Relaxed structures from a DFT study of Pb on Si's site at the coherent twin boundary on (111) in Si (Fd-3m)

They can include metastable forms, forms that only their symmetry keeps from distorting, and reference structures, such as a clean host or a free molecule. Many lattices were held, and may come from another functional. Learned potentials proposed many of the starting structures, and made any amorphous part.

A periodic cell with the fault and a point defect at one site (1 Pb and 287 Si atoms), relaxed in r2SCAN:
288
Lattice="11.54 -6.6626 0 0 13.3252 0 0 0 37.7229" pbc="T T T"
Si 5.77 -3.329 2.334
Si 9.618 -3.333 2.334
Si 3.846 -0.03 2.288
Si 7.697 -0.003 2.334
Si 1.896 3.346 2.288
Si 5.796 3.346 2.288
Si 9.614 3.33 2.334
Si 0.002 6.661 2.334
Si 3.846 6.668 2.334
Si 7.691 6.661 2.334
Si 11.535 6.66 2.334
Si 1.923 9.996 2.334
Si 3.846 2.221 2.899
Si 7.693 -4.442 3.12
Si 1.919 -1.108 3.122
Si 5.774 -1.108 3.122
Si 9.62 -1.113 3.123
Si 0 2.216 3.122
Si 7.693 2.216 3.122
Si 9.613 5.55 3.123
Si 1.928 5.554 3.122
Si 5.765 5.554 3.122
Si 0 8.883 3.12
Si 3.846 8.888 3.123
Si 7.693 -4.442 5.478
Si 11.488 -4.446 5.482
Si 5.799 -1.153 5.483
Si 9.623 -1.115 5.48
Pb 3.846 2.22 5.475
Si 7.744 2.217 5.483
Si 9.609 5.548 5.48
Si 1.901 5.598 5.483
Si 5.792 5.598 5.482
Si 0 8.883 5.478
Si 3.847 8.891 5.48
Si 1.894 12.172 5.483
Si 3.846 -2.217 6.273
Si 7.717 -2.244 6.269
Si 1.747 1.009 6.34
Si 5.946 1.009 6.34
Si 9.648 1.101 6.269
Si 0.003 4.439 6.273
Si 7.689 4.439 6.273
Si 11.516 4.419 6.269
Si 3.846 4.644 6.34
Si 1.916 7.804 6.269
Si 5.778 7.805 6.269
Si 9.585 7.763 6.269
Si 7.697 -2.223 8.626
Si 11.536 -2.22 8.627
Si 9.62 1.107 8.626
Si 7.696 4.443 8.627
Si 11.535 4.44 8.626
Si 1.923 7.777 8.626
Si 5.769 7.777 8.626
Si 9.612 7.77 8.626
Si 3.846 11.1 8.627
Si 1.893 1.093 8.666
Si 5.799 1.093 8.665
Si 3.846 4.475 8.665
Si 5.773 -3.33 9.416
Si 9.616 -3.336 9.416
Si 3.846 -0.004 9.41
Si 7.714 -0.013 9.447
Si 1.92 3.333 9.41
Si 5.773 3.333 9.41
Si 9.616 3.327 9.416
Si 11.518 6.65 9.448
Si 0.003 6.664 9.416
Si 3.846 6.687 9.447
Si 7.689 6.664 9.416
Si 1.919 9.995 9.416
Si 5.771 -3.329 11.791
Si 9.618 -3.335 11.791
Si 3.847 -0.001 11.786
Si 7.706 -0.008 11.812
Si 1.923 3.331 11.786
Si 5.77 3.331 11.787
Si 9.615 3.328 11.791
Si 0.003 6.662 11.791
Si 3.846 6.676 11.812
Si 7.69 6.662 11.791
Si 11.527 6.655 11.812
Si 1.922 9.996 11.791
Si 3.846 -2.221 12.576
Si 7.696 -2.228 12.586
Si 1.921 1.108 12.575
Si 5.772 1.108 12.575
Si 9.623 1.11 12.586
Si 0 4.441 12.576
Si 3.846 4.444 12.575
Si 7.692 4.441 12.577
Si 11.537 4.435 12.586
Si 1.919 7.778 12.586
Si 5.774 7.778 12.586
Si 9.609 7.773 12.587
Si 9.613 -5.551 14.937
Si 3.847 -2.221 14.929
Si 7.694 -2.225 14.937
Si 1.924 1.11 14.928
Si 5.77 1.11 14.928
Si 9.62 1.111 14.937
Si 0 4.441 14.929
Si 3.847 4.441 14.928
Si 7.693 4.441 14.929
Si 1.921 7.775 14.937
Si 5.773 7.775 14.937
Si 0 11.1 14.937
Si 7.693 -4.442 15.724
Si 1.923 -1.111 15.712
Si 5.77 -1.111 15.713
Si 9.618 -1.112 15.714
Si 0 2.22 15.713
Si 3.847 2.22 15.712
Si 7.693 2.22 15.713
Si 1.923 5.552 15.713
Si 5.77 5.551 15.713
Si 9.616 5.551 15.714
Si 0 8.883 15.724
Si 3.847 8.884 15.714
Si 7.693 -4.442 18.075
Si 1.924 -1.11 18.067
Si 5.77 -1.111 18.067
Si 9.617 -1.111 18.068
Si 0.001 2.221 18.067
Si 3.847 2.22 18.067
Si 7.693 2.22 18.067
Si 1.924 5.551 18.067
Si 5.77 5.551 18.067
Si 9.616 5.551 18.068
Si 0 8.883 18.075
Si 3.847 8.884 18.068
Si 5.769 -3.331 18.853
Si 9.618 -3.332 18.853
Si 0 0 18.85
Si 3.847 0 18.851
Si 7.693 0 18.85
Si 1.924 3.331 18.851
Si 5.77 3.331 18.851
Si 9.615 3.331 18.853
Si 0 6.661 18.853
Si 3.847 6.662 18.85
Si 7.693 6.661 18.853
Si 1.924 9.994 18.853
Si 5.77 -3.331 21.206
Si 9.617 -3.332 21.206
Si 0 0 21.204
Si 3.847 0 21.205
Si 7.693 0 21.204
Si 1.924 3.331 21.205
Si 5.77 3.331 21.205
Si 9.616 3.331 21.206
Si 0 6.662 21.206
Si 3.847 6.662 21.204
Si 7.693 6.662 21.206
Si 1.924 9.994 21.206
Si 9.617 -5.553 21.988
Si 3.847 -2.221 21.989
Si 7.693 -2.221 21.988
Si 1.923 1.11 21.988
Si 5.77 1.11 21.988
Si 9.617 1.11 21.988
Si 0 4.441 21.989
Si 3.847 4.441 21.988
Si 7.693 4.441 21.989
Si 1.924 7.773 21.988
Si 5.77 7.773 21.988
Si 0 11.104 21.988
Si 9.617 -5.553 24.342
Si 3.847 -2.221 24.342
Si 7.694 -2.221 24.342
Si 1.924 1.11 24.342
Si 5.77 1.11 24.342
Si 9.617 1.11 24.342
Si 0 4.441 24.342
Si 3.847 4.441 24.342
Si 7.693 4.441 24.342
Si 1.924 7.773 24.342
Si 5.77 7.773 24.342
Si 0 11.104 24.342
Si 7.693 -4.442 25.124
Si 1.924 -1.111 25.124
Si 5.77 -1.111 25.124
Si 9.617 -1.111 25.124
Si 0 2.221 25.124
Si 3.847 2.22 25.124
Si 7.693 2.221 25.124
Si 1.923 5.551 25.124
Si 5.77 5.551 25.124
Si 9.616 5.552 25.124
Si 0 8.883 25.124
Si 3.847 8.883 25.124
Si 7.694 -4.442 27.476
Si 1.924 -1.111 27.476
Si 5.77 -1.111 27.476
Si 9.617 -1.111 27.476
Si 0 2.221 27.476
Si 3.847 2.22 27.476
Si 7.694 2.221 27.476
Si 1.923 5.551 27.476
Si 5.771 5.551 27.476
Si 9.617 5.552 27.476
Si 0 8.883 27.475
Si 3.847 8.883 27.476
Si 5.77 -3.332 28.263
Si 9.617 -3.332 28.262
Si 0.001 0 28.26
Si 3.847 0 28.263
Si 7.693 0 28.26
Si 1.924 3.331 28.263
Si 5.77 3.331 28.263
Si 9.617 3.331 28.262
Si 0 6.662 28.263
Si 3.847 6.661 28.26
Si 7.693 6.662 28.262
Si 1.923 9.993 28.262
Si 5.77 -3.332 30.635
Si 9.616 -3.331 30.635
Si 0.002 0.001 30.631
Si 3.847 -0.001 30.636
Si 7.691 0.001 30.631
Si 1.923 3.331 30.636
Si 5.77 3.331 30.636
Si 9.617 3.331 30.635
Si -0.001 6.663 30.635
Si 3.847 6.66 30.631
Si 7.694 6.663 30.635
Si 1.923 9.993 30.635
Si 7.694 -4.442 31.423
Si 1.923 -1.111 31.421
Si 5.771 -1.111 31.421
Si 9.613 -1.109 31.417
Si 0 2.22 31.421
Si 3.847 2.22 31.424
Si 7.694 2.22 31.421
Si 1.924 5.552 31.421
Si 5.77 5.553 31.421
Si 9.62 5.554 31.417
Si 0 8.883 31.423
Si 3.847 8.879 31.417
Si 7.693 -4.442 33.776
Si 11.538 -4.442 33.773
Si 5.77 -1.112 33.773
Si 9.61 -1.107 33.767
Si 3.846 2.221 33.777
Si 7.694 2.221 33.773
Si 1.922 5.553 33.773
Si 5.771 5.553 33.773
Si 9.623 5.556 33.767
Si 0 8.883 33.776
Si 3.846 8.876 33.767
Si 1.923 12.213 33.773
Si 11.532 -2.216 34.543
Si 7.701 4.446 34.543
Si 3.847 11.095 34.543
Si 9.617 -5.552 34.559
Si 7.693 -2.221 34.559
Si 1.922 1.109 34.557
Si 5.771 1.109 34.557
Si 9.616 1.111 34.559
Si 3.846 4.443 34.557
Si 1.923 7.773 34.559
Si 5.77 7.773 34.559
Si 0 11.104 34.559
Si 9.616 -5.551 36.915
Si 7.692 -2.221 36.915
Si 11.525 -2.213 36.891
Si 1.921 1.109 36.911
Si 5.771 1.109 36.911
Si 9.616 1.112 36.915
Si 3.846 4.444 36.911
Si 7.707 4.45 36.891
Si 1.922 7.772 36.915
Si 5.77 7.772 36.915
Si 0.001 11.104 36.915
Si 3.846 11.088 36.891
Si 9.616 -3.33 37.699
Si -0.001 0 37.7
Si 3.846 -0.024 37.667
Si 7.694 0 37.7
Si 11.539 0 37.699
Si 1.902 3.343 37.667
Si 5.79 3.343 37.667
Si 9.617 3.332 37.699
Si 3.846 6.664 37.7
Si 7.694 6.662 37.699
Si 1.924 9.993 37.699
Si 5.769 9.993 37.699

A periodic cell with the fault and a point defect at one site (1 Pb and 287 Si atoms), relaxed in r2SCAN:
288
Lattice="11.54 -6.6626 0 0 13.3252 0 0 0 37.7229" pbc="T T T"
Si 9.585 -3.323 2.336
Si 3.847 -0.204 2.265
Si 0.005 0.003 2.334
Si 7.69 0.002 2.334
Si 11.517 0.022 2.336
Si 9.648 3.34 2.336
Si 1.747 3.434 2.264
Si 5.947 3.433 2.264
Si 3.847 6.658 2.334
Si 7.717 6.685 2.336
Si 1.915 9.962 2.336
Si 5.778 9.962 2.336
Si 7.694 -4.442 3.126
Si 11.489 -4.437 3.123
Si 5.793 -1.157 3.123
Si 9.61 -1.107 3.124
Pb 3.847 2.221 3.126
Si 7.745 2.225 3.123
Si 1.895 5.595 3.123
Si 5.8 5.595 3.123
Si 9.624 5.556 3.124
Si 0 8.883 3.127
Si 3.846 8.876 3.124
Si 1.902 12.168 3.123
Si 7.694 -4.443 5.484
Si 1.929 -1.113 5.484
Si 5.766 -1.113 5.484
Si 9.614 -1.11 5.481
Si 0.002 2.225 5.484
Si 7.694 2.225 5.484
Si 1.92 5.549 5.484
Si 5.775 5.548 5.484
Si 9.621 5.554 5.482
Si 0.001 8.883 5.484
Si 3.847 8.878 5.482
Si 3.848 2.22 5.702
Si 9.62 -5.551 6.27
Si 7.692 -2.221 6.27
Si 11.537 -2.219 6.272
Si 1.899 1.096 6.316
Si 5.797 1.095 6.316
Si 9.616 1.111 6.27
Si 7.699 4.444 6.272
Si 3.848 4.47 6.316
Si 1.924 7.77 6.27
Si 5.771 7.77 6.27
Si 0.003 11.105 6.27
Si 3.848 11.099 6.271
Si 7.696 -2.222 8.625
Si 9.619 1.107 8.625
Si 0 4.441 8.626
Si 7.696 4.441 8.626
Si 1.925 7.773 8.626
Si 5.77 7.773 8.626
Si 9.617 7.77 8.626
Si 0 11.103 8.626
Si 3.848 11.102 8.626
Si 1.904 1.097 8.658
Si 5.792 1.097 8.658
Si 3.848 4.465 8.658
Si 5.773 -3.332 9.413
Si 9.618 -3.335 9.413
Si 3.848 -0.003 9.417
Si 7.71 -0.01 9.437
Si 1.923 3.331 9.417
Si 5.773 3.331 9.418
Si 9.619 3.328 9.413
Si 0.003 6.662 9.413
Si 3.848 6.679 9.437
Si 7.693 6.663 9.413
Si 11.527 6.653 9.437
Si 1.923 9.993 9.413
Si 5.772 -3.333 11.788
Si 9.618 -3.334 11.788
Si 3.848 -0.003 11.791
Si 7.702 -0.006 11.804
Si 1.923 3.331 11.791
Si 5.774 3.331 11.791
Si 9.619 3.329 11.788
Si 0.002 6.661 11.788
Si 3.848 6.669 11.804
Si 7.694 6.661 11.788
Si 11.535 6.657 11.804
Si 1.924 9.993 11.788
Si 7.695 -2.227 12.581
Si 1.924 1.108 12.576
Si 5.773 1.108 12.576
Si 9.622 1.11 12.581
Si 0 4.441 12.577
Si 3.848 4.441 12.577
Si 7.696 4.441 12.577
Si 1.922 7.774 12.581
Si 5.775 7.774 12.581
Si 9.614 7.773 12.581
Si 0.001 11.099 12.581
Si 3.848 11.101 12.576
Si 9.616 -5.552 14.932
Si 7.694 -2.224 14.932
Si 1.925 1.109 14.928
Si 5.771 1.109 14.928
Si 9.62 1.111 14.932
Si 0 4.441 14.929
Si 3.848 4.441 14.929
Si 7.696 4.441 14.929
Si 1.923 7.773 14.932
Si 5.773 7.773 14.932
Si 0.002 11.101 14.932
Si 3.848 11.102 14.929
Si 7.695 -4.443 15.718
Si 1.925 -1.112 15.711
Si 5.771 -1.112 15.711
Si 9.617 -1.111 15.713
Si 0.001 2.22 15.712
Si 3.848 2.22 15.712
Si 7.694 2.22 15.712
Si 1.924 5.551 15.712
Si 5.772 5.551 15.712
Si 9.619 5.551 15.713
Si 0.001 8.882 15.718
Si 3.848 8.881 15.713
Si 7.694 -4.442 18.07
Si 1.924 -1.111 18.066
Si 5.77 -1.111 18.065
Si 9.617 -1.111 18.066
Si 0.001 2.22 18.066
Si 3.847 2.22 18.066
Si 7.694 2.22 18.066
Si 1.924 5.551 18.066
Si 5.771 5.551 18.066
Si 9.617 5.551 18.066
Si 0.001 8.883 18.07
Si 3.847 8.883 18.066
Si 0.001 -0.001 18.849
Si 3.847 -0.001 18.849
Si 7.694 -0.001 18.849
Si 1.924 3.33 18.849
Si 5.77 3.33 18.849
Si 3.847 6.661 18.849
Si 5.77 -3.332 18.85
Si 9.618 -3.332 18.85
Si 9.617 3.331 18.85
Si 0 6.661 18.85
Si 7.694 6.661 18.851
Si 1.924 9.993 18.85
Si 5.77 -3.331 21.204
Si 9.617 -3.332 21.204
Si 0 0 21.203
Si 3.846 0 21.203
Si 7.693 0 21.203
Si 1.923 3.331 21.203
Si 5.77 3.331 21.203
Si 9.616 3.331 21.204
Si 0 6.662 21.204
Si 3.846 6.662 21.203
Si 7.693 6.662 21.204
Si 1.923 9.994 21.204
Si 9.616 -5.553 21.987
Si 3.846 -2.221 21.986
Si 7.693 -2.221 21.987
Si 1.923 1.11 21.986
Si 5.77 1.11 21.986
Si 9.616 1.11 21.987
Si 0 4.441 21.987
Si 3.846 4.442 21.987
Si 7.693 4.441 21.987
Si 1.923 7.773 21.987
Si 5.77 7.773 21.987
Si 0 11.104 21.987
Si 9.616 -5.552 24.34
Si 3.846 -2.22 24.339
Si 7.693 -2.22 24.34
Si 1.922 1.111 24.34
Si 5.769 1.111 24.34
Si 9.616 1.111 24.34
Si -0.001 4.442 24.34
Si 3.846 4.442 24.34
Si 7.692 4.442 24.34
Si 11.539 4.442 24.34
Si 1.923 7.774 24.34
Si 5.769 7.774 24.34
Si 7.692 -4.441 25.123
Si 1.922 -1.11 25.122
Si 5.769 -1.11 25.122
Si 9.616 -1.11 25.123
Si -0.001 2.222 25.122
Si 3.846 2.221 25.123
Si 7.692 2.222 25.122
Si 11.539 2.221 25.123
Si 1.922 5.552 25.122
Si 5.769 5.552 25.123
Si 9.615 5.552 25.123
Si 3.845 8.885 25.123
Si 7.692 -4.441 27.474
Si 1.923 -1.109 27.474
Si 5.768 -1.109 27.474
Si 9.616 -1.11 27.475
Si -0.001 2.223 27.474
Si 3.845 2.222 27.475
Si 7.691 2.222 27.474
Si 11.538 2.222 27.474
Si 1.922 5.552 27.474
Si 5.769 5.552 27.474
Si 9.614 5.553 27.475
Si 3.845 8.886 27.475
Si 11.539 -6.661 28.257
Si 5.769 -3.33 28.261
Si 9.615 -3.331 28.261
Si 3.845 0.001 28.262
Si 7.691 0.001 28.257
Si 1.922 3.332 28.263
Si 5.768 3.332 28.263
Si 9.614 3.331 28.262
Si -0.001 6.664 28.261
Si 3.845 6.663 28.257
Si 7.691 6.664 28.262
Si 1.921 9.995 28.261
Si 5.769 -3.33 30.634
Si 9.615 -3.33 30.634
Si 0.001 0.003 30.628
Si 3.845 0.002 30.636
Si 7.689 0.003 30.628
Si 11.538 0.001 30.634
Si 1.922 3.332 30.636
Si 5.768 3.332 30.636
Si 9.615 3.332 30.635
Si 3.845 6.661 30.628
Si 7.691 6.664 30.635
Si 1.921 9.995 30.634
Si 7.692 -4.441 31.422
Si 1.921 -1.108 31.42
Si 5.769 -1.108 31.42
Si 9.61 -1.106 31.413
Si -0.001 2.221 31.42
Si 3.845 2.222 31.425
Si 7.691 2.221 31.421
Si 11.538 2.222 31.422
Si 1.923 5.554 31.42
Si 5.767 5.553 31.421
Si 9.62 5.556 31.413
Si 3.845 8.879 31.413
Si 7.692 -4.441 33.775
Si 11.539 -4.44 33.773
Si 1.923 -1.11 33.773
Si 5.768 -1.11 33.772
Si 9.605 -1.104 33.761
Si 3.845 2.222 33.779
Si 7.692 2.223 33.773
Si 11.538 2.222 33.775
Si 1.921 5.553 33.773
Si 5.769 5.552 33.773
Si 9.626 5.559 33.761
Si 3.845 8.872 33.761
Si 11.525 -2.212 34.535
Si 7.706 4.451 34.535
Si 3.845 11.089 34.535
Si 9.617 -5.549 34.558
Si 7.69 -2.22 34.558
Si 1.922 1.111 34.562
Si 5.769 1.111 34.562
Si 9.614 1.113 34.558
Si 3.845 4.443 34.562
Si 1.921 7.772 34.558
Si 5.769 7.772 34.558
Si 0.001 11.106 34.558
Si 9.616 -5.549 36.914
Si 7.69 -2.222 36.913
Si 11.518 -2.208 36.881
Si 1.92 1.109 36.919
Si 5.773 1.109 36.919
Si 9.615 1.114 36.914
Si 3.846 4.446 36.919
Si 7.714 4.454 36.881
Si 1.92 7.772 36.914
Si 5.772 7.772 36.914
Si 0.002 11.104 36.914
Si 3.846 11.08 36.881
Si 9.613 -3.328 37.699
Si 3.846 -0.034 37.66
Si 7.696 -0.002 37.701
Si 11.535 0.002 37.7
Si 1.893 3.35 37.659
Si 5.799 3.349 37.66
Si 9.619 3.334 37.7
Si 3.846 6.667 37.701
Si 7.696 6.665 37.699
Si 11.537 6.662 37.701
Si 1.923 9.991 37.699
Si 5.769 9.99 37.7

A periodic cell with the fault and a point defect at one site (1 Pb and 287 Si atoms), relaxed in r2SCAN:
288
Lattice="11.54 -6.6626 0 0 13.3252 0 0 0 37.7229" pbc="T T T"
Si 5.766 -3.329 2.342
Si 9.613 -3.334 2.344
Si 3.846 0.005 2.344
Si 7.693 0 2.345
Si 1.927 3.328 2.344
Si 5.774 3.333 2.342
Si 9.621 3.329 2.344
Si 0 6.658 2.342
Si 3.847 6.663 2.345
Si 7.694 6.667 2.344
Si 1.919 9.992 2.344
Si 0 0 2.564
Si 7.689 -4.439 3.132
Si 5.768 -1.109 3.131
Si 9.617 -1.113 3.131
Si 3.851 2.223 3.132
Si 7.696 2.222 3.131
Si 1.924 5.55 3.131
Si 5.772 5.553 3.131
Si 0 8.878 3.132
Si 3.845 8.885 3.131
Si 1.949 -1.125 3.177
Si 0 2.251 3.177
Si 9.591 5.537 3.177
Si 7.693 -4.442 5.488
Si 1.944 -1.123 5.521
Si 5.771 -1.112 5.489
Si 9.617 -1.11 5.489
Si 0 2.244 5.521
Si 3.847 2.221 5.488
Si 7.692 2.22 5.489
Si 9.596 5.54 5.521
Si 1.923 5.553 5.489
Si 5.769 5.551 5.489
Si 0 8.882 5.488
Si 3.848 8.883 5.489
Si 9.615 -5.551 6.277
Si 3.861 -2.23 6.295
Si 7.695 -2.221 6.272
Si 1.925 1.111 6.277
Si 5.77 1.109 6.272
Si 9.616 1.111 6.272
Si 3.846 4.442 6.272
Si 7.679 4.433 6.295
Si 0 4.458 6.295
Si 1.925 7.773 6.272
Si 5.77 7.771 6.272
Si 0 11.102 6.277
Si 9.615 -5.552 8.629
Si 3.855 -2.226 8.641
Si 7.694 -2.221 8.626
Si 1.925 1.111 8.629
Si 5.77 1.109 8.626
Si 9.616 1.11 8.626
Si 3.846 4.441 8.626
Si 7.685 4.436 8.642
Si 0 4.451 8.641
Si 1.924 7.773 8.626
Si 5.77 7.772 8.626
Si 0 11.102 8.629
Si 5.776 -3.335 9.422
Si 9.617 -3.33 9.416
Si 0 -0.001 9.413
Si 3.848 -0.001 9.416
Si 7.693 -0.001 9.414
Si 1.924 3.332 9.416
Si 5.764 3.327 9.422
Si 9.615 3.33 9.416
Si 0 6.669 9.422
Si 3.847 6.662 9.414
Si 7.692 6.661 9.416
Si 1.925 9.992 9.416
Si 5.773 -3.333 11.793
Si 9.616 -3.331 11.789
Si 0 0 11.786
Si 3.847 0 11.789
Si 7.693 0 11.787
Si 1.924 3.331 11.789
Si 5.767 3.329 11.793
Si 9.617 3.33 11.789
Si 0 6.666 11.793
Si 3.847 6.662 11.787
Si 7.693 6.662 11.789
Si 1.924 9.993 11.789
Si 9.617 -5.553 12.574
Si 3.847 -2.222 12.574
Si 7.694 -2.221 12.577
Si 1.923 1.11 12.574
Si 5.77 1.109 12.577
Si 9.615 1.11 12.577
Si 0 4.442 12.574
Si 3.845 4.442 12.577
Si 7.692 4.441 12.574
Si 1.925 7.773 12.577
Si 5.77 7.771 12.577
Si 0 11.104 12.574
Si 9.617 -5.552 14.926
Si 3.847 -2.221 14.926
Si 7.694 -2.22 14.928
Si 1.923 1.11 14.926
Si 5.77 1.11 14.928
Si 9.616 1.111 14.928
Si 0 4.442 14.926
Si 3.846 4.442 14.928
Si 7.694 4.442 14.926
Si 1.924 7.773 14.928
Si 5.77 7.772 14.928
Si 0 11.105 14.926
Si 7.694 -4.442 15.709
Si 1.924 -1.11 15.709
Si 5.77 -1.111 15.71
Si 9.617 -1.11 15.71
Si 0 2.221 15.709
Si 3.847 2.221 15.709
Si 7.693 2.221 15.71
Si 1.923 5.552 15.71
Si 5.77 5.552 15.71
Si 9.617 5.552 15.709
Si 0 8.884 15.709
Si 3.847 8.884 15.71
Si 7.694 -4.441 18.063
Si 1.924 -1.11 18.063
Si 5.77 -1.11 18.063
Si 9.617 -1.11 18.063
Si 0 2.221 18.063
Si 3.847 2.221 18.063
Si 7.694 2.221 18.063
Si 1.924 5.553 18.063
Si 5.771 5.552 18.063
Si 9.617 5.553 18.063
Si 0 8.884 18.063
Si 3.847 8.884 18.063
Si 5.77 -3.331 18.846
Si 9.617 -3.331 18.846
Si 0 0 18.846
Si 3.847 0 18.846
Si 7.694 0 18.846
Si 1.924 3.331 18.846
Si 5.77 3.332 18.846
Si 9.617 3.332 18.846
Si 0 6.663 18.846
Si 3.847 6.663 18.846
Si 7.694 6.663 18.846
Si 1.924 9.994 18.846
Si 5.77 -3.33 21.2
Si 9.617 -3.331 21.2
Si 0 0.001 21.2
Si 3.847 0.001 21.2
Si 7.694 0.001 21.2
Si 1.924 3.332 21.2
Si 5.771 3.332 21.2
Si 9.617 3.332 21.2
Si 0 6.663 21.2
Si 3.847 6.663 21.2
Si 7.694 6.663 21.2
Si 1.924 9.995 21.2
Si 9.617 -5.552 21.983
Si 3.847 -2.22 21.983
Si 7.693 -2.221 21.982
Si 1.924 1.111 21.983
Si 5.77 1.111 21.982
Si 9.617 1.111 21.982
Si 0 4.442 21.983
Si 3.847 4.442 21.982
Si 7.694 4.442 21.983
Si 1.923 7.773 21.982
Si 5.77 7.774 21.982
Si 0 11.105 21.983
Si 9.617 -5.551 24.337
Si 3.847 -2.22 24.337
Si 7.693 -2.221 24.335
Si 1.924 1.111 24.337
Si 5.771 1.112 24.335
Si 9.618 1.111 24.336
Si 0.001 4.442 24.337
Si 3.848 4.442 24.335
Si 7.694 4.443 24.337
Si 1.923 7.773 24.336
Si 5.771 7.775 24.336
Si 0.001 11.105 24.337
Si 7.694 -4.441 25.12
Si 1.923 -1.109 25.12
Si 5.77 -1.108 25.117
Si 9.616 -1.11 25.117
Si 0 2.221 25.12
Si 3.847 2.222 25.12
Si 7.695 2.221 25.117
Si 1.925 5.552 25.117
Si 5.77 5.554 25.117
Si 9.618 5.553 25.12
Si 0 8.884 25.12
Si 3.846 8.884 25.117
Si 7.693 -4.44 27.472
Si 1.923 -1.109 27.472
Si 5.77 -1.107 27.468
Si 9.615 -1.111 27.468
Si 0.001 2.221 27.472
Si 3.848 2.222 27.472
Si 7.696 2.221 27.468
Si 1.926 5.552 27.468
Si 5.771 5.555 27.468
Si 9.618 5.554 27.472
Si 0.001 8.884 27.472
Si 3.845 8.884 27.468
Si 5.766 -3.328 28.25
Si 9.617 -3.33 28.258
Si 0.001 0.001 28.263
Si 3.847 0.001 28.258
Si 7.694 0.001 28.258
Si 1.924 3.332 28.258
Si 5.775 3.335 28.25
Si 9.617 3.332 28.258
Si 0 6.658 28.25
Si 3.847 6.663 28.258
Si 7.694 6.663 28.258
Si 1.924 9.995 28.258
Si 5.76 -3.324 30.62
Si 9.615 -3.331 30.631
Si 0 0.001 30.637
Si 3.847 0.002 30.631
Si 7.694 0.001 30.632
Si 1.925 3.332 30.631
Si 5.781 3.338 30.62
Si 9.618 3.331 30.631
Si 0 6.651 30.62
Si 3.847 6.663 30.632
Si 7.694 6.665 30.631
Si 1.923 9.994 30.631
Si 7.68 -4.433 31.399
Si 1.925 -1.11 31.424
Si 5.769 -1.108 31.419
Si 9.616 -1.112 31.419
Si 0.001 2.223 31.424
Si 3.861 2.23 31.399
Si 7.696 2.222 31.419
Si 1.925 5.551 31.419
Si 5.772 5.555 31.419
Si 9.617 5.553 31.424
Si 0.001 8.868 31.399
Si 3.845 8.885 31.419
Si 7.673 -4.429 33.742
Si 3.868 2.234 33.742
Si 0 8.86 33.742
Si 1.927 -1.112 33.779
Si 5.77 -1.107 33.774
Si 9.614 -1.112 33.773
Si 0 2.226 33.779
Si 7.696 2.22 33.773
Si 1.926 5.551 33.773
Si 5.771 5.556 33.773
Si 9.613 5.551 33.779
Si 3.844 8.883 33.774
Si 9.587 -5.534 34.519
Si 1.953 1.128 34.519
Si 0 11.071 34.519
Si 3.85 -2.222 34.56
Si 7.69 -2.218 34.559
Si 5.774 1.113 34.559
Si 9.617 1.107 34.559
Si 0 4.446 34.56
Si 3.851 4.444 34.559
Si 7.691 4.441 34.56
Si 1.923 7.77 34.559
Si 5.767 7.776 34.559
Si 9.44 -5.45 36.847
Si 2.1 1.212 36.847
Si 0 10.901 36.847
Si 3.843 -2.218 36.916
Si 7.67 -2.198 36.919
Si 5.802 1.12 36.919
Si 9.608 1.079 36.919
Si 0 4.437 36.916
Si 7.698 4.444 36.916
Si 3.87 4.465 36.919
Si 1.931 7.742 36.919
Si 5.738 7.782 36.919
Si 5.763 -3.327 37.708
Si 9.588 -3.288 37.706
Pb 0 0 37.711
Si 3.898 0.005 37.706
Si 7.693 0 37.71
Si 5.777 3.336 37.708
Si 9.595 3.285 37.706
Si 1.953 3.374 37.706
Si 0 6.655 37.708
Si 3.847 6.663 37.71
Si 7.642 6.667 37.706
Si 1.946 9.948 37.706
